Relaxed crystal structures

Be3GeS5 (C2221), relaxed in r2SCAN:
{"group": "C222_1", "cell": {"a": 24.542, "b": 4.966, "c": 4.961}, "sites": [["Ge", "4a", 0.351, 0, 0], ["Be", "4a", 0.75, 0, 0], ["Be", "4a", 0.9507, 0, 0], ["Be", "4a", 0.5485, 0, 0], ["S", "4b", 0, 0.2451, 0.25], ["S", "8c", 0.0974, 0.76, 0.2386], ["S", "8c", 0.2017, 0.2422, 0.2425]]}

Be2GeS4 (P-42m), relaxed in r2SCAN:
{"group": "P-42m", "cell": {"a": 4.983, "c": 4.884}, "sites": [["Ge", "1a", 0, 0, 0], ["Be", "2f", 0.5, 0, 0.5], ["S", "4n", 0.2623, 0.2623, 0.2562]]}

Li2BeGeS4 (I-4), relaxed in r2SCAN:
{"group": "I-4", "cell": {"a": 5.516, "c": 9.66}, "sites": [["Ge", "2a", 0, 0, 0], ["Li", "2b", 0, 0, 0.5], ["Be", "2c", 0, 0.5, 0.25], ["Li", "2d", 0, 0.5, 0.75], ["S", "8g", 0.2109, 0.2558, 0.1312]]}

LiGeBS4 (I-4), relaxed in r2SCAN:
{"group": "I-4", "cell": {"a": 5.558, "c": 8.655}, "sites": [["Ge", "2a", 0, 0, 0], ["Li", "2b", 0, 0, 0.5], ["B", "2c", 0, 0.5, 0.25], ["S", "8g", 0.1997, 0.2717, 0.1412]]}

Be2GeS4 (Pmn21), relaxed in r2SCAN:
{"group": "Pmn2_1", "cell": {"a": 7.092, "b": 6.06, "c": 5.802}, "sites": [["Be", "4b", 0.2507, 0.337, 0], ["Ge", "2a", 0, 0.1733, 0.499], ["S", "2a", 0, 0.1834, 0.8843], ["S", "2a", 0, 0.8251, 0.3779], ["S", "4b", 0.2563, 0.3399, 0.3672]]}
